Relaxed structures from a DFT study of an adatom of Y on free-standing monolayer InSe

They can include metastable forms and reference structures, such as a clean host or a free molecule. Learned potentials proposed many of the starting structures, and made any amorphous part.

A slab (In72Se72Y, net moment 3 μB), relaxed in r2SCAN+rVV10:
145
Lattice="24.0428 0 0 -12.0214 20.8217 0 0 0 21" pbc="T T F"
Se -9.835 19.56 7.244
Se 0.005 2.382 7.349
Se -7.933 16.133 7.26
Se -3.951 16.163 7.34
Se -5.916 19.626 7.26
Se 9.961 19.627 7.35
Se 3.987 2.323 7.415
Se 8.017 2.322 7.368
Se 12.037 2.314 7.394
Se 16.048 2.316 7.43
Se 6.014 5.788 7.387
Se 10.024 5.786 7.385
Se 14.033 5.78 7.402
Se 18.04 5.767 7.429
Se -3.991 9.231 7.405
Se 0.009 9.235 7.416
Se 12.023 9.249 7.385
Se 16.036 9.241 7.394
Se 4.007 9.252 7.399
Se 8.014 9.255 7.392
Se -5.982 12.687 7.356
Se -1.978 12.699 7.387
Se 2.019 12.716 7.409
Se 6.014 12.726 7.4
Se 10.016 12.721 7.387
Se 14.019 12.719 7.368
Se 0.035 16.185 7.387
Se 4.029 16.197 7.417
Se 12.002 16.208 7.416
Se -1.956 19.659 7.356
Se 2.032 19.663 7.406
Se 20.059 2.3 7.51
Se -1.998 5.754 7.484
Se 2.005 5.762 7.47
Se 8.035 16.205 7.471
Se 6.04 19.675 7.485
In -11.92 20.764 8.328
In -7.987 13.872 8.604
In -3.992 13.865 8.636
In -9.917 17.271 8.637
In -5.977 17.332 8.565
In -1.981 17.347 8.637
In -7.893 20.775 8.637
In -3.985 20.803 8.604
In 16.025 0.007 8.71
In 1.999 3.433 8.733
In 6.013 3.469 8.656
In 10.019 3.468 8.653
In 14.027 3.472 8.684
In 18.029 3.473 8.731
In 0.01 6.944 8.726
In 4.028 6.945 8.685
In 8.019 6.938 8.662
In 12.023 6.94 8.666
In 16.028 6.939 8.684
In 20.028 6.941 8.709
In -5.999 10.4 8.665
In -1.994 10.4 8.682
In 2.01 10.404 8.686
In 6.013 10.41 8.67
In 10.022 10.409 8.663
In 14.028 10.412 8.653
In 0.009 13.876 8.669
In 4.017 13.879 8.687
In 8.022 13.861 8.686
In 12.024 13.88 8.656
In 2.018 17.35 8.683
In 6.013 17.342 8.727
In 10.048 17.375 8.733
In 0.015 20.818 8.666
In -1.962 3.442 8.757
In 8.059 20.8 8.758
In -11.048 20.26 10.929
In 7.969 -0.001 11.385
In 6.02 3.478 11.439
In 10.012 3.469 11.438
In 8.018 6.941 11.447
In -6.024 10.439 11.449
In 10.02 10.408 11.448
In 14.023 10.417 11.438
In -8.035 13.921 11.385
In -4.023 13.895 11.42
In 12.02 13.87 11.44
In -6.046 17.373 11.354
In -2.024 17.359 11.421
In -0.031 20.82 11.45
In 15.98 0.007 11.489
In 2.029 3.477 11.529
In 14.012 3.475 11.47
In 18.002 3.488 11.515
In 12.018 6.943 11.451
In 0 6.962 11.506
In 4.033 6.966 11.465
In 16.018 6.95 11.47
In 20.005 6.98 11.488
In -2.011 10.425 11.468
In 2.001 10.416 11.472
In 6.009 10.412 11.456
In 8.006 13.847 11.466
In -0.012 13.889 11.453
In 4.002 13.882 11.473
In 5.992 17.341 11.507
In 10.026 17.327 11.53
In 1.988 17.352 11.469
In -10.103 17.505 11.508
In -8.19 20.818 11.508
In 20.014 0.001 11.551
In -2.015 3.489 11.551
Se -8.05 16.237 12.64
Se -6.065 19.676 12.64
Se 8.012 2.296 12.698
Se 12.005 2.311 12.728
Se 2.034 5.828 12.75
Se 6.025 5.785 12.734
Se 10.017 5.779 12.722
Se 14.014 5.79 12.741
Se 4.012 9.27 12.748
Se 8.017 9.253 12.724
Se 12.026 9.257 12.723
Se 16.023 9.27 12.728
Se -2.026 12.747 12.722
Se 1.989 12.733 12.738
Se 5.999 12.712 12.749
Se 10.024 12.712 12.735
Se 14.039 12.736 12.698
Se -6.039 12.765 12.694
Se -4.051 16.22 12.667
Se -0.031 16.203 12.723
Se -2.053 19.67 12.694
Se 4.04 2.326 12.761
Se 16.002 2.319 12.774
Se 20.019 2.324 12.803
Se -2.037 5.835 12.766
Se 18.014 5.805 12.774
Se -4.027 9.295 12.75
Se -0.008 9.282 12.763
Se 7.992 16.147 12.751
Se 3.979 16.188 12.763
Se 12.027 16.16 12.762
Se 1.958 19.663 12.751
Se 5.951 19.669 12.767
Se 0.004 2.632 13.031
Se 9.746 19.503 13.031
Se -9.728 19.498 13.639
Y 24.02 0.014 13.756

A slab (In72Se72Y, net moment 1 μB), relaxed in r2SCAN+rVV10:
145
Lattice="24.0428 0 0 -12.0214 20.8217 0 0 0 21" pbc="T T F"
Se 5.884 19.6 7.19
Se 10.183 19.615 7.283
Se 4.015 2.271 7.423
Se 1.959 5.817 7.409
Se 9.996 5.769 7.442
Se 14.011 5.775 7.437
Se 7.989 9.232 7.423
Se 12.019 9.241 7.422
Se 16.048 9.256 7.434
Se 5.983 12.697 7.416
Se 10.015 12.704 7.394
Se 14.058 12.706 7.406
Se 12.102 16.143 7.367
Se 7.987 16.171 7.368
Se 8.01 2.302 7.477
Se 12.03 2.313 7.472
Se 20.062 2.358 7.499
Se 5.975 5.762 7.46
Se -4.005 9.236 7.509
Se -0.026 9.241 7.499
Se 3.977 9.237 7.463
Se -5.994 12.723 7.479
Se -2 12.718 7.49
Se 1.994 12.719 7.469
Se -7.995 16.208 7.47
Se -3.992 16.198 7.483
Se 0.003 16.196 7.467
Se 4.003 16.182 7.465
Se -6.005 19.663 7.494
Se -1.985 19.669 7.491
Se 2.015 19.682 7.491
Se 16.08 2.345 7.572
Se -0.057 2.363 7.627
Se 18.042 5.746 7.618
Se -10.035 19.705 7.563
Se -2.035 5.717 7.665
In 7.994 20.644 8.338
In 10.058 17.304 8.539
In 5.979 3.446 8.735
In 10.012 3.467 8.738
In 3.958 6.913 8.731
In 7.985 6.923 8.712
In 12.001 6.932 8.708
In 15.983 6.959 8.731
In 1.987 10.404 8.75
In 5.991 10.389 8.711
In 10 10.391 8.681
In 14.028 10.4 8.691
In 12.038 13.841 8.66
In -8.014 13.881 8.723
In 4.008 13.864 8.73
In 8 13.855 8.655
In -10.014 17.344 8.736
In 2.005 17.351 8.737
In 6.022 17.398 8.654
In 4.071 20.793 8.718
In 4.032 0.018 8.79
In 12.032 0.012 8.768
In 24.006 0.034 8.825
In 2.076 3.525 8.756
In 14.012 3.489 8.756
In 0.015 6.935 8.799
In -2.01 10.41 8.783
In 18.03 10.407 8.756
In -3.996 13.886 8.759
In 0.004 13.885 8.752
In -5.995 17.352 8.763
In -1.99 17.353 8.76
In -3.998 20.818 8.764
In 18.104 3.425 8.891
In -4.015 6.968 8.866
In 21.992 3.42 8.997
In 20.315 0.207 11.015
In 10.027 17.094 11.308
In 7.979 13.807 11.439
In 12.036 13.822 11.444
In 8.043 -0.002 11.55
In 16.146 0.049 11.522
In 5.962 3.449 11.524
In 9.991 3.469 11.523
In 13.964 3.514 11.535
In 3.935 6.867 11.521
In 7.975 6.925 11.496
In 11.976 6.944 11.495
In 15.916 7.053 11.498
In -6.023 10.433 11.545
In 2.003 10.424 11.536
In 5.975 10.369 11.496
In 9.987 10.388 11.465
In 14 10.433 11.475
In -8.02 13.894 11.51
In -3.989 13.895 11.543
In 0.022 13.903 11.537
In 4.037 13.911 11.514
In -5.993 17.354 11.546
In -1.972 17.36 11.546
In 2.041 17.373 11.516
In 14.015 17.351 11.52
In 6.113 17.458 11.461
In 4.045 0.015 11.576
In 12.072 0.02 11.552
In 0.017 0.075 11.648
In 1.868 3.303 11.57
In 0.014 6.929 11.578
In -4.023 6.997 11.641
In -1.998 10.425 11.569
In 17.97 3.578 11.703
In 21.775 3.38 11.834
Se 11.997 9.267 12.75
Se 10.006 12.709 12.721
Se 8.019 16.131 12.7
Se 12.016 16.116 12.729
Se 4.105 16.27 12.74
Se 10.115 19.317 12.682
Se 6.322 19.855 12.687
Se 7.998 2.317 12.803
Se 11.994 2.332 12.824
Se 15.944 2.329 12.827
Se 1.971 5.684 12.827
Se 5.983 5.771 12.781
Se 9.983 5.79 12.782
Se 13.971 5.824 12.806
Se 17.884 5.97 12.817
Se 3.987 9.212 12.782
Se 7.997 9.242 12.765
Se 0.015 9.272 12.83
Se 15.976 9.332 12.81
Se 6.007 12.689 12.773
Se 14.015 12.724 12.773
Se -6.017 12.758 12.8
Se -1.979 12.754 12.822
Se 2.038 12.757 12.8
Se -8.02 16.201 12.796
Se -3.981 16.206 12.821
Se 0.049 16.219 12.814
Se -9.991 19.657 12.827
Se -5.973 19.655 12.833
Se -1.954 19.674 12.819
Se 2.11 19.692 12.781
Se 4 2.306 12.86
Se -1.995 5.844 12.879
Se -4.021 9.331 12.871
Se -0.698 1.928 13.43
Se 19.725 3.1 13.596
Y 20.845 0.66 13.81

A slab (In72Se72Y, net moment 1 μB), relaxed in r2SCAN+rVV10:
145
Lattice="24.0428 0 0 -12.0214 20.8217 0 0 0 21" pbc="T T F"
Se -9.9 19.602 7.188
Se 9.845 19.621 7.286
Se 16.007 2.276 7.414
Se 6.011 5.778 7.44
Se 10.025 5.774 7.443
Se 18.063 5.822 7.407
Se 8.003 9.244 7.424
Se 12.033 9.236 7.422
Se 3.975 9.258 7.434
Se 5.964 12.708 7.404
Se 10.009 12.706 7.392
Se 14.04 12.703 7.415
Se 7.924 16.146 7.367
Se 12.036 16.176 7.37
Se 7.993 2.317 7.473
Se 12.013 2.307 7.476
Se -0.04 2.359 7.502
Se 14.046 5.767 7.457
Se -3.995 9.247 7.497
Se -0.016 9.24 7.508
Se 16.044 9.244 7.46
Se -6.015 12.724 7.468
Se -2.021 12.724 7.489
Se 1.973 12.726 7.477
Se -8.021 16.185 7.463
Se -4.023 16.202 7.467
Se -0.028 16.203 7.481
Se 3.974 16.209 7.464
Se -6.032 19.686 7.491
Se -2.035 19.674 7.49
Se 1.985 19.667 7.489
Se 3.944 2.349 7.57
Se 20.075 2.363 7.634
Se 1.979 5.752 7.616
Se 6.019 19.705 7.559
Se -1.988 5.721 7.664
In 12.036 20.646 8.344
In 9.966 17.31 8.541
In 10.012 3.471 8.739
In 14.046 3.451 8.731
In 8.021 6.935 8.71
In 12.037 6.927 8.711
In 16.063 6.92 8.728
In 4.038 6.962 8.733
In -6.009 10.409 8.749
In 5.994 10.403 8.692
In 10.022 10.394 8.681
In 14.03 10.395 8.709
In 7.986 13.842 8.658
In 3.993 13.884 8.721
In 12.022 13.858 8.655
In 16.014 13.869 8.73
In 5.992 17.344 8.732
In -10.038 17.401 8.654
In -6.025 17.356 8.737
In -8.088 20.797 8.717
In 7.992 0.017 8.768
In 12 0.001 8.76
In 15.993 0.023 8.779
In 20.061 0.032 8.825
In 6.011 3.492 8.759
In 17.939 3.531 8.759
In 20.005 6.941 8.797
In -2.011 10.416 8.781
In 1.992 10.411 8.755
In -4.025 13.89 8.752
In -0.024 13.891 8.757
In -2.03 17.359 8.759
In 1.975 17.357 8.758
In 1.921 3.43 8.887
In -0.007 6.971 8.865
In -1.971 3.424 8.995
In 23.756 0.201 11.027
In 9.997 17.098 11.31
In 7.986 13.822 11.441
In 12.042 13.811 11.439
In 11.983 0.004 11.546
In 3.878 0.051 11.521
In 6.057 3.517 11.538
In 10.034 3.473 11.524
In 14.069 3.454 11.521
In 8.045 6.948 11.496
In 12.046 6.929 11.495
In 16.081 6.883 11.517
In 4.103 7.055 11.5
In -6.026 10.433 11.534
In 2.001 10.437 11.544
In 6.021 10.435 11.476
In 10.034 10.392 11.465
In 14.044 10.378 11.495
In -4.042 13.91 11.537
In -0.03 13.902 11.541
In 3.999 13.896 11.507
In 15.985 13.916 11.514
In 6.004 17.349 11.516
In -6.06 17.379 11.517
In -2.046 17.366 11.544
In 1.975 17.36 11.541
In 13.913 17.462 11.461
In 7.954 0.025 11.552
In 15.984 0.025 11.565
In 20.025 0.044 11.649
In 18.17 3.34 11.575
In 20.001 6.945 11.577
In -0.001 7.003 11.641
In -2.022 10.434 11.567
In 2.051 3.583 11.698
In -1.772 3.4 11.83
Se 10.016 12.713 12.721
Se 8.004 16.116 12.724
Se 12.005 16.134 12.699
Se -8.123 16.274 12.741
Se 9.902 19.298 12.724
Se -10.336 19.855 12.688
Se 4.074 2.333 12.827
Se 8.029 2.336 12.824
Se 12.03 2.323 12.8
Se 16.038 2.315 12.85
Se 18.043 5.715 12.835
Se 6.049 5.828 12.808
Se 10.039 5.795 12.783
Se 14.039 5.776 12.778
Se 2.133 5.973 12.818
Se 12.025 9.246 12.764
Se 16.032 9.225 12.782
Se -4.036 9.286 12.83
Se 4.044 9.335 12.81
Se 8.024 9.271 12.75
Se 6.005 12.727 12.771
Se 14.014 12.696 12.773
Se -6.058 12.765 12.8
Se -2.039 12.762 12.821
Se 1.996 12.762 12.798
Se -4.067 16.226 12.814
Se -0.036 16.214 12.818
Se 3.997 16.203 12.794
Se -6.127 19.698 12.781
Se -2.062 19.68 12.817
Se 1.96 19.664 12.826
Se 5.968 19.657 12.82
Se -2.034 5.857 12.88
Se -0.001 9.336 12.87
Se 20.696 1.932 13.412
Se 0.285 3.101 13.58
Y 23.188 0.669 13.812

A slab (In72Se72Y, charge +1), relaxed in r2SCAN+rVV10:
145
Lattice="24.0428 0 0 -12.0214 20.8217 0 0 0 21" pbc="T T F"
Se -9.922 19.611 7.245
Se 9.971 19.598 7.273
Se 0.039 2.303 7.437
Se 6.027 5.777 7.45
Se 8.018 9.236 7.443
Se 3.992 9.252 7.436
Se 5.983 12.701 7.41
Se 10.024 12.69 7.405
Se 14.043 12.69 7.433
Se 7.968 16.149 7.414
Se -7.999 16.171 7.424
Se -4.004 16.196 7.45
Se 3.982 16.189 7.447
Se 12.036 16.156 7.394
Se -6 19.675 7.448
Se 3.992 2.344 7.522
Se 8.023 2.32 7.478
Se 12.049 2.314 7.499
Se 16.067 2.314 7.522
Se -1.983 5.778 7.549
Se 10.04 5.772 7.471
Se 14.052 5.766 7.502
Se 18.055 5.756 7.519
Se 12.042 9.226 7.454
Se 16.052 9.222 7.486
Se -3.998 9.251 7.484
Se -0.003 9.255 7.483
Se -6.006 12.715 7.459
Se -2.01 12.724 7.472
Se 1.987 12.722 7.461
Se -0.01 16.201 7.467
Se -2.006 19.675 7.475
Se 2 19.669 7.479
Se 6 19.659 7.479
Se 20.123 2.298 7.614
Se 1.998 5.759 7.576
In 12.074 20.665 8.512
In 10.007 17.318 8.591
In -10.006 17.366 8.643
In 8.009 0.005 8.75
In 8.029 6.932 8.732
In 4.05 6.959 8.734
In 2.009 10.414 8.742
In 6.007 10.398 8.703
In 10.028 10.389 8.708
In 14.035 10.391 8.733
In 8.005 13.821 8.673
In 12.027 13.843 8.682
In -4.014 13.89 8.738
In -0.009 13.887 8.743
In 4.003 13.869 8.716
In 16.027 13.872 8.72
In 1.991 17.346 8.745
In 5.99 17.319 8.718
In -6.013 17.352 8.71
In -2.015 17.356 8.742
In 8.075 20.72 8.694
In -8.04 20.794 8.688
In 1.976 3.43 8.821
In -1.869 3.463 8.798
In 6.031 3.486 8.758
In 10.029 3.468 8.758
In 14.041 3.466 8.787
In 18.074 3.452 8.775
In 12.034 6.929 8.754
In 16.042 6.927 8.783
In -4.003 6.959 8.776
In 0.01 6.979 8.808
In -6.004 10.417 8.752
In -2 10.422 8.761
In -0.008 20.817 8.762
In 3.995 20.808 8.763
In 23.782 0.151 11.25
In 10.01 17.176 11.382
In 13.969 17.43 11.435
In 3.911 0.017 11.478
In 7.966 0.011 11.534
In 6.036 3.498 11.542
In 10.026 3.471 11.545
In 8.037 6.939 11.519
In 12.032 6.934 11.54
In 4.091 7.027 11.507
In 2.016 10.441 11.53
In 6.022 10.418 11.49
In 10.032 10.391 11.494
In 14.031 10.4 11.52
In -6.027 10.461 11.537
In -2.011 10.453 11.549
In 7.997 13.799 11.453
In 12.028 13.832 11.467
In -4.032 13.914 11.523
In -0.016 13.902 11.527
In 4.003 13.875 11.503
In 15.997 13.92 11.505
In 1.981 17.35 11.531
In 5.98 17.302 11.504
In -6.047 17.374 11.494
In -2.034 17.365 11.528
In 7.978 20.61 11.482
In -0.037 20.817 11.547
In 3.954 20.81 11.542
In 14.031 3.469 11.577
In 17.962 3.528 11.562
In -1.761 3.633 11.588
In 2.051 3.561 11.636
In 16.031 6.942 11.572
In -4.033 7.025 11.551
In 0.02 7.034 11.59
Se -10.252 19.788 12.644
Se 8.002 16.11 12.712
Se 12.023 16.169 12.714
Se -8.089 16.259 12.744
Se 20.215 2.212 12.758
Se 4.032 2.307 12.81
Se 8.018 2.319 12.821
Se 12.028 2.307 12.832
Se 6.035 5.807 12.817
Se 10.03 5.785 12.816
Se 14.032 5.782 12.844
Se 2.093 5.924 12.8
Se -4.03 9.321 12.834
Se 0.005 9.337 12.848
Se 4.033 9.31 12.81
Se 8.022 9.261 12.774
Se 12.027 9.252 12.799
Se 16.035 9.262 12.82
Se 6.005 12.716 12.78
Se 10.019 12.71 12.756
Se 14.019 12.72 12.783
Se -6.047 12.777 12.801
Se -2.027 12.768 12.811
Se 1.998 12.754 12.797
Se -4.053 16.227 12.796
Se -0.026 16.212 12.807
Se 3.988 16.181 12.799
Se 5.947 19.629 12.807
Se -6.104 19.688 12.767
Se -2.052 19.673 12.813
Se 1.968 19.659 12.825
Se 16.059 2.291 12.864
Se 18.06 5.787 12.872
Se -2.04 5.921 12.856
Se 9.735 19.292 13.015
Se 0.122 3.033 13.421
Y 22.479 0.973 13.755

A slab (In72Se72Y, charge +1), relaxed in r2SCAN+rVV10:
145
Lattice="24.0428 0 0 -12.0214 20.8217 0 0 0 21" pbc="T T F"
Se -9.864 19.571 7.188
Se 9.864 19.573 7.189
Se -0.002 2.35 7.446
Se -7.968 16.143 7.446
Se 7.969 16.144 7.445
Se 12.022 16.16 7.423
Se 7.99 2.323 7.543
Se 12.019 2.315 7.534
Se 16.047 2.323 7.539
Se 6.001 5.766 7.539
Se 10.011 5.772 7.526
Se 14.027 5.773 7.524
Se 18.037 5.769 7.532
Se -3.988 9.232 7.522
Se 0 9.229 7.548
Se 3.987 9.23 7.527
Se 8 9.23 7.513
Se 12.019 9.229 7.495
Se 16.04 9.231 7.51
Se -5.989 12.696 7.482
Se -1.996 12.706 7.518
Se 1.996 12.705 7.519
Se 5.99 12.696 7.486
Se 10.007 12.692 7.461
Se 14.033 12.692 7.459
Se -3.985 16.183 7.484
Se 0 16.192 7.506
Se 3.985 16.183 7.484
Se -5.987 19.668 7.5
Se -2.001 19.67 7.514
Se 2 19.671 7.514
Se 5.984 19.668 7.493
Se 3.943 2.348 7.635
Se 20.094 2.352 7.627
Se -1.986 5.725 7.69
Se 1.985 5.726 7.691
In 12.021 20.624 8.255
In -9.989 17.348 8.611
In 9.99 17.349 8.609
In 8.003 13.84 8.742
In 12.021 13.84 8.714
In 16.04 13.837 8.739
In -5.991 17.332 8.741
In 5.991 17.334 8.739
In -8.048 20.771 8.704
In 8.043 20.776 8.696
In 8.027 0.004 8.798
In 12.021 -0.002 8.8
In 16.015 0.004 8.795
In 6.008 3.478 8.847
In 10.012 3.468 8.81
In 14.026 3.468 8.808
In 18.029 3.481 8.839
In 4.03 6.942 8.839
In 8.011 6.927 8.805
In 12.019 6.928 8.792
In 16.028 6.928 8.801
In 20.01 6.943 8.833
In -5.999 10.394 8.779
In -2 10.402 8.813
In 1.999 10.402 8.814
In 5.997 10.395 8.783
In 10.015 10.388 8.764
In 14.025 10.388 8.762
In -4.003 13.872 8.77
In 0 13.879 8.788
In 4.003 13.872 8.772
In -1.999 17.35 8.78
In 1.999 17.351 8.78
In -1.908 3.398 8.943
In 1.902 3.4 8.946
In -0.001 6.969 8.905
In 0.039 0.252 10.953
In 10.034 17.273 11.407
In 14.015 17.265 11.408
In 4.034 0.019 11.504
In 20.007 0.032 11.494
In 14.021 10.396 11.549
In 12.021 13.821 11.5
In 8.017 13.864 11.526
In 16.028 13.857 11.522
In -6.007 17.346 11.523
In 6.01 17.35 11.521
In 8.027 0.011 11.58
In 12.023 0.001 11.586
In 16.02 0.012 11.579
In 6.013 3.5 11.631
In 10.014 3.471 11.598
In 14.024 3.472 11.595
In 18.021 3.505 11.623
In 8.019 6.938 11.593
In 12.019 6.934 11.578
In 16.019 6.939 11.589
In 4.058 7.003 11.611
In 19.979 7.007 11.604
In -6.019 10.43 11.565
In -2.008 10.435 11.602
In 2.007 10.436 11.603
In 6.018 10.431 11.569
In 10.018 10.395 11.55
In -4.013 13.893 11.556
In 0.001 13.898 11.572
In 4.014 13.895 11.557
In -2.005 17.358 11.567
In 2.007 17.359 11.566
In 0 7.015 11.679
In -1.91 3.503 11.779
In 1.892 3.494 11.782
Se 12.021 16.184 12.731
Se 10.031 19.626 12.734
Se 8.017 9.264 12.845
Se 12.02 9.256 12.839
Se 16.023 9.265 12.841
Se -6.024 12.747 12.834
Se 10.022 12.724 12.811
Se 14.02 12.723 12.81
Se 6.026 12.751 12.836
Se -8.044 16.198 12.762
Se -4.024 16.209 12.832
Se 0.001 16.212 12.846
Se 4.028 16.212 12.831
Se 8.05 16.209 12.764
Se -9.995 19.59 12.774
Se -6.034 19.662 12.807
Se 6.043 19.666 12.805
Se 3.979 2.275 12.868
Se 8.007 2.308 12.883
Se 12.02 2.31 12.867
Se 16.032 2.31 12.879
Se 20.05 2.282 12.864
Se 6.023 5.8 12.91
Se 10.022 5.785 12.869
Se 14.018 5.785 12.867
Se 18.015 5.803 12.905
Se -2.067 5.893 12.897
Se 2.061 5.888 12.901
Se -4.03 9.31 12.883
Se -0.001 9.332 12.924
Se 4.027 9.31 12.885
Se -2.013 12.761 12.851
Se 2.014 12.762 12.852
Se -2.007 19.664 12.859
Se 2.012 19.665 12.857
Se -0.013 3.02 13.626
Y 0.021 0.323 13.812

A slab (In72Se72Y, charge +1), relaxed in r2SCAN+rVV10:
145
Lattice="24.0428 0 0 -12.0214 20.8217 0 0 0 21" pbc="T T F"
Se 2.003 5.877 7.048
Se 4.118 2.256 7.065
Se 5.944 19.619 7.115
Se 0.071 2.326 7.245
Se 8.076 2.292 7.167
Se 12.045 2.302 7.191
Se 16.027 2.298 7.185
Se 6.021 5.79 7.177
Se 10.031 5.791 7.191
Se 14.031 5.793 7.224
Se 18.027 5.824 7.199
Se -0.018 9.25 7.225
Se 4.012 9.265 7.208
Se 8.02 9.268 7.205
Se 12.026 9.271 7.222
Se 16.023 9.271 7.241
Se -6.02 12.731 7.248
Se -2.013 12.706 7.244
Se 1.992 12.712 7.22
Se 6.007 12.715 7.223
Se 10.024 12.739 7.238
Se 14.025 12.74 7.243
Se -4.007 16.178 7.234
Se -0.007 16.171 7.225
Se 3.992 16.17 7.225
Se 7.993 16.178 7.208
Se 12.047 16.199 7.224
Se -5.991 19.647 7.22
Se -1.985 19.64 7.211
Se 2.002 19.647 7.223
Se 10.088 19.66 7.178
Se -4.012 9.245 7.252
Se -8.021 16.212 7.252
Se -10.029 19.718 7.27
Se 20.129 2.384 7.353
Se -2.006 5.718 7.364
In 2.195 3.567 8.332
In 7.997 20.758 8.25
In 6.048 3.449 8.406
In 18.004 3.507 8.41
In 3.989 6.924 8.437
In 10.016 17.346 8.417
In 4.043 0.029 8.49
In 10.039 3.474 8.46
In 14.021 3.472 8.472
In 0.061 6.935 8.483
In 8.017 6.943 8.461
In 20.018 6.946 8.531
In 12.011 6.953 8.485
In 16.019 6.961 8.503
In -6.014 10.422 8.52
In -2.002 10.399 8.525
In 2.002 10.396 8.489
In 6.011 10.396 8.495
In 10.014 10.413 8.497
In 14.015 10.428 8.513
In -8.019 13.9 8.525
In -4.007 13.875 8.521
In -0.005 13.861 8.509
In 3.996 13.851 8.499
In 8.003 13.864 8.5
In 12.025 13.894 8.515
In -2.005 17.337 8.504
In 1.987 17.328 8.496
In 5.991 17.337 8.471
In -10.012 17.405 8.509
In -5.998 17.352 8.513
In -3.987 20.817 8.473
In -0.006 20.819 8.483
In 4.005 20.81 8.466
In -1.811 3.421 8.642
In -0.007 0.028 8.65
In 7.872 20.614 10.998
In 2.13 3.285 11.094
In 6.085 3.465 11.193
In 10.03 3.478 11.245
In 17.722 3.628 11.168
In 3.945 6.832 11.231
In 8.008 6.945 11.245
In 9.986 17.18 11.201
In 4.123 0.013 11.294
In 0.611 0.851 11.307
In 13.957 3.481 11.261
In 0.031 6.891 11.273
In 11.995 6.96 11.27
In 15.986 6.987 11.294
In 19.987 6.961 11.307
In -6.025 10.438 11.306
In -2.001 10.378 11.31
In 1.997 10.37 11.275
In 5.984 10.351 11.281
In 10.005 10.411 11.284
In 14.004 10.438 11.298
In 3.987 13.833 11.284
In 7.982 13.823 11.287
In -8.031 13.927 11.31
In -4.005 13.868 11.305
In -0.005 13.85 11.295
In 12.022 13.895 11.304
In -6 17.344 11.297
In -2.006 17.332 11.29
In 1.982 17.322 11.279
In 5.972 17.296 11.268
In -10.049 17.469 11.291
In -3.964 20.819 11.261
In -0.005 20.817 11.268
In 3.975 20.817 11.26
In -1.852 3.475 11.487
Se 19.844 2.236 12.275
Se 10.019 19.686 12.311
Se 4.143 2.337 12.535
Se 8.06 2.313 12.526
Se 1.961 5.568 12.484
Se 6.007 5.765 12.489
Se 10.005 5.784 12.534
Se 13.999 5.786 12.547
Se 3.978 9.16 12.526
Se 2.006 19.651 12.544
Se 12.009 2.306 12.554
Se 15.964 2.303 12.563
Se -2.04 5.835 12.6
Se 17.985 5.79 12.602
Se 0.008 9.196 12.564
Se 8.01 9.241 12.555
Se -4.033 9.259 12.591
Se 12.009 9.261 12.566
Se 16.008 9.277 12.581
Se -6.031 12.748 12.583
Se -2.004 12.695 12.579
Se 1.995 12.681 12.568
Se 5.985 12.675 12.564
Se 10.011 12.73 12.566
Se 14.014 12.748 12.587
Se -4.002 16.179 12.579
Se -0.003 16.169 12.57
Se 3.99 16.162 12.557
Se 7.982 16.167 12.558
Se 12.004 16.242 12.571
Se -8.053 16.256 12.563
Se 5.997 19.646 12.553
Se -5.935 19.651 12.575
Se -1.979 19.65 12.558
Se -9.989 19.788 12.567
Se -0.567 2.312 13.549
Y 21.379 0.825 13.952
